Relaxed structures: Fd-3m NdMg2(111) on P63/mmc Mg(10-10)

1 cell of NdMg2(111) on 2 of Mg(10-10), with [1-10] along [1-21-3]; the film is strained by +2.7% and −1.2% in the plane and −0.7% along its normal. The learned potential PET-MAD placed the film on the substrate, for up to three pairs of terminations. DFT then relaxed up to 6 Å on each side of the interface, with the rest of the substrate held and the rest of the film rigid, and the same atoms of each slab alone.

The interface (32 Mg and 6 Nd atoms), relaxed in r2SCAN+rVV10:
38
Lattice="3.1418 5.2365 0 -3.1418 5.2365 0 0 0 40.32" pbc="T T F"
Mg -0.004 3.925 6.785
Mg -0.004 9.161 6.785
Mg -1.575 6.543 7.549
Mg 1.567 6.543 7.549
Mg -1.574 3.926 9.475
Mg 1.568 3.927 9.475
Mg -0.002 1.31 10.327
Mg -0.002 6.546 10.327
Mg 0 3.927 12.181
Mg 0 9.164 12.181
Mg -1.571 6.546 13.088
Mg 1.571 6.546 13.088
Mg -1.575 3.933 14.923
Mg 1.576 3.933 14.922
Mg 0.001 1.233 15.88
Mg 0.001 6.624 15.922
Mg 0.002 3.912 17.474
Mg 0.002 9.147 18.215
Mg -1.587 6.52 18.673
Mg 1.59 6.519 18.672
Nd 0.002 3.908 20.674
Mg 0.003 7.456 21.09
Nd 0.003 0.469 21.724
Mg -1.578 3.058 23.647
Mg 1.586 3.059 23.648
Mg 0.004 5.687 23.652
Nd 0.005 0.423 25.524
Mg 0.001 3.918 26.133
Nd 0.007 7.432 26.766
Mg 0.008 2.172 28.616
Mg -1.568 4.791 28.62
Mg 1.576 4.787 28.613
Nd -0.003 7.384 30.558
Mg 0 0.433 31.1
Nd -0.004 3.946 31.764
Mg -0.006 9.173 33.55
Mg -1.585 6.547 33.568
Mg 1.578 6.55 33.567

The strained slab of Fd-3m NdMg2(111) alone (12 Mg and 6 Nd atoms), relaxed in r2SCAN+rVV10:
18
Lattice="3.1418 5.2365 0 -3.1418 5.2365 0 0 0 25.92" pbc="T T F"
Nd 0 4.031 6.575
Mg 0 7.557 6.871
Nd 0.001 0.592 7.666
Mg -1.572 3.168 9.466
Mg 1.576 3.169 9.466
Mg 0.002 5.795 9.471
Nd 0.001 0.498 11.354
Mg 0.002 4.024 11.968
Nd 0.007 7.538 12.6
Mg 1.577 4.892 14.447
Mg 0.009 2.278 14.45
Mg -1.567 4.897 14.454
Nd -0.002 7.49 16.392
Mg 0 0.539 16.934
Nd -0.003 4.052 17.599
Mg -1.585 6.652 19.402
Mg 1.578 6.656 19.401
Mg -0.005 9.279 19.384

The interface (32 Mg and 6 Nd atoms), relaxed in r2SCAN+rVV10:
38
Lattice="3.1418 5.2365 0 -3.1418 5.2365 0 0 0 40.32" pbc="T T F"
Mg -0.004 3.925 6.849
Mg -0.004 9.161 6.849
Mg -1.575 6.543 7.613
Mg 1.567 6.543 7.613
Mg -1.574 3.926 9.54
Mg 1.568 3.927 9.54
Mg -0.002 1.31 10.391
Mg -0.002 6.546 10.391
Mg 0 3.927 12.245
Mg 0 9.164 12.245
Mg -1.571 6.546 13.152
Mg 1.571 6.546 13.152
Mg -1.57 3.926 14.991
Mg 1.567 3.926 14.991
Mg -0.001 1.309 15.893
Mg -0.002 6.547 15.894
Mg -0.002 3.884 17.734
Mg -0.003 9.198 17.742
Mg -1.494 6.549 18.619
Mg 1.488 6.549 18.619
Mg -1.568 3.973 20.515
Mg 1.563 3.973 20.516
Mg -0.004 1.433 20.983
Nd -0.002 6.579 22.299
Mg -0.001 9.982 23.084
Nd 0.002 3.117 23.799
Mg -1.569 5.668 25.534
Mg 1.57 5.673 25.541
Mg 0.005 8.291 25.537
Nd 0 3.024 27.385
Mg -0.002 6.545 28.018
Nd 0.003 10.059 28.65
Mg 0.005 4.814 30.541
Mg -1.575 7.428 30.542
Mg 1.581 7.427 30.535
Nd -0.002 10 32.413
Mg -0.003 3.106 33.151
Nd 0.006 6.674 33.469

The strained slab of Fd-3m NdMg2(111) alone (12 Mg and 6 Nd atoms), relaxed in r2SCAN+rVV10:
18
Lattice="3.1418 5.2365 0 -3.1418 5.2365 0 0 0 25.92" pbc="T T F"
Mg 0.003 1.371 6.524
Mg -1.58 4.009 6.529
Mg 1.587 4.01 6.529
Nd 0.004 6.634 8.424
Mg 0.003 10.102 8.988
Nd 0.006 3.124 9.455
Mg -1.564 5.72 11.468
Mg 1.575 5.724 11.475
Mg 0.01 8.342 11.471
Nd 0.005 3.076 13.318
Mg 0.003 6.597 13.951
Nd 0.008 10.111 14.584
Mg 0.01 4.865 16.474
Mg -1.57 7.48 16.475
Mg 1.586 7.478 16.469
Nd 0.003 10.051 18.347
Mg 0.002 3.157 19.084
Nd 0.011 6.725 19.403
